Relaxed structures: NiAl(110) on Al-ended Ti2AlC(0001) (211 MAX structure)

The metal film is strained to fit the substrate, and the learned potential PET-MAD placed it. DFT then relaxed the substrate's upper half and the film's two nearest planes, with the rest of the film rigid.

The substrate's slab alone (22 Al, 22 C and 44 Ti atoms), relaxed in r2SCAN+rVV10:
88
Lattice="7.6235 -2.6409 0 3.0494 10.5635 0 0 0 30.7818" pbc="T T F"
Ti 4.574 -0.88 5.5
Ti 7.623 -0.88 5.5
Ti 3.049 1.761 5.5
Ti 6.098 1.761 5.5
Ti 1.524 4.401 5.5
Ti 4.574 4.401 5.5
Ti 7.623 4.401 5.5
Ti 3.049 7.042 5.5
Ti 6.098 7.042 5.5
Ti 9.148 7.042 5.5
Ti 4.574 9.683 5.5
C -0.001 0 6.618
C 3.049 0 6.618
C 6.098 0 6.618
C 1.524 2.641 6.618
C 4.574 2.641 6.618
C 7.623 2.641 6.618
C 3.049 5.281 6.618
C 6.098 5.281 6.618
C 9.148 5.281 6.618
C 4.574 7.922 6.618
C 7.623 7.922 6.618
Ti 6.098 -1.761 7.792
Ti 1.524 0.88 7.792
Ti 4.573 0.88 7.792
Ti 7.623 0.88 7.792
Ti 3.049 3.52 7.792
Ti 6.098 3.52 7.792
Ti 9.148 3.52 7.792
Ti 4.573 6.161 7.792
Ti 7.623 6.161 7.792
Ti 3.049 8.802 7.792
Ti 6.098 8.802 7.792
Al 4.574 -0.88 10.059
Al 7.624 -0.88 10.059
Al 3.049 1.761 10.059
Al 6.099 1.761 10.059
Al 1.525 4.401 10.059
Al 4.574 4.401 10.059
Al 7.624 4.401 10.059
Al 3.049 7.042 10.059
Al 6.099 7.042 10.059
Al 9.148 7.042 10.059
Al 4.574 9.683 10.059
Ti 6.099 -1.76 12.334
Ti 1.525 0.88 12.334
Ti 4.574 0.88 12.334
Ti 7.624 0.88 12.334
Ti 3.049 3.521 12.334
Ti 6.099 3.521 12.334
Ti 9.148 3.521 12.334
Ti 4.574 6.162 12.334
Ti 7.624 6.162 12.334
Ti 3.049 8.803 12.334
Ti 6.099 8.803 12.334
C 0 0 13.472
C 3.049 0 13.472
C 6.098 0 13.472
C 1.524 2.641 13.472
C 4.574 2.641 13.472
C 7.623 2.641 13.472
C 3.049 5.282 13.472
C 6.098 5.282 13.472
C 9.148 5.282 13.472
C 4.574 7.923 13.472
C 7.623 7.923 13.472
Ti 4.574 -0.88 14.634
Ti 7.623 -0.88 14.634
Ti 3.049 1.761 14.634
Ti 6.098 1.761 14.634
Ti 1.524 4.402 14.634
Ti 4.574 4.402 14.634
Ti 7.623 4.402 14.634
Ti 3.049 7.043 14.634
Ti 6.098 7.043 14.634
Ti 9.148 7.043 14.634
Ti 4.574 9.683 14.634
Al 6.098 -1.76 16.864
Al 1.524 0.88 16.864
Al 4.574 0.881 16.864
Al 7.623 0.88 16.864
Al 3.049 3.521 16.864
Al 6.098 3.521 16.864
Al 9.148 3.521 16.864
Al 4.574 6.162 16.864
Al 7.623 6.162 16.864
Al 3.049 8.803 16.864
Al 6.098 8.803 16.864

The strained film alone (32 Al and 32 Ni atoms), relaxed in r2SCAN+rVV10:
64
Lattice="7.6235 -2.6409 0 3.0494 10.5635 0 0 0 30.7818" pbc="T T F"
Al 6.463 -0.594 18.96
Al 2.652 0.726 18.96
Al 7.226 2.047 18.96
Al 3.414 3.367 18.96
Al 7.988 4.688 18.96
Al 4.176 6.008 18.96
Al 8.751 7.329 18.96
Al 4.939 8.649 18.96
Ni 4.176 -1.254 19.168
Ni 0.365 0.066 19.168
Ni 4.939 1.386 19.168
Ni 1.127 2.707 19.168
Ni 5.701 4.027 19.168
Ni 1.889 5.348 19.168
Ni 6.464 6.668 19.168
Ni 2.652 7.989 19.168
Ni 6.081 -1.915 21.136
Ni 2.27 -0.594 21.136
Al 4.557 0.066 21.116
Ni 6.844 0.726 21.136
Al 0.745 1.387 21.116
Ni 3.032 2.047 21.136
Al 5.319 2.707 21.116
Ni 7.606 3.367 21.136
Al 1.507 4.027 21.116
Ni 3.794 4.688 21.136
Al 6.082 5.348 21.116
Ni 8.368 6.008 21.136
Al 2.27 6.668 21.116
Ni 4.557 7.328 21.136
Al 6.844 7.989 21.116
Al 3.032 9.309 21.116
Ni 4.174 -1.254 23.171
Al 6.462 -0.594 23.171
Ni 0.363 0.066 23.171
Al 2.65 0.727 23.171
Ni 4.937 1.387 23.171
Al 7.224 2.047 23.171
Ni 1.125 2.707 23.171
Al 3.412 3.368 23.171
Ni 5.699 4.028 23.171
Al 7.986 4.688 23.171
Ni 1.887 5.348 23.171
Al 4.174 6.008 23.171
Ni 6.462 6.669 23.171
Al 8.749 7.329 23.171
Ni 2.65 7.989 23.171
Al 4.937 8.649 23.171
Ni 6.08 -1.914 25.191
Ni 2.269 -0.594 25.191
Al 4.556 0.066 25.191
Ni 6.843 0.727 25.191
Al 0.744 1.387 25.191
Ni 3.031 2.047 25.191
Al 5.318 2.707 25.191
Ni 7.605 3.368 25.191
Al 1.506 4.028 25.191
Ni 3.793 4.688 25.191
Al 6.08 5.348 25.191
Ni 8.367 6.008 25.191
Al 2.269 6.669 25.191
Ni 4.556 7.329 25.191
Al 6.843 7.989 25.191
Al 3.031 9.309 25.191
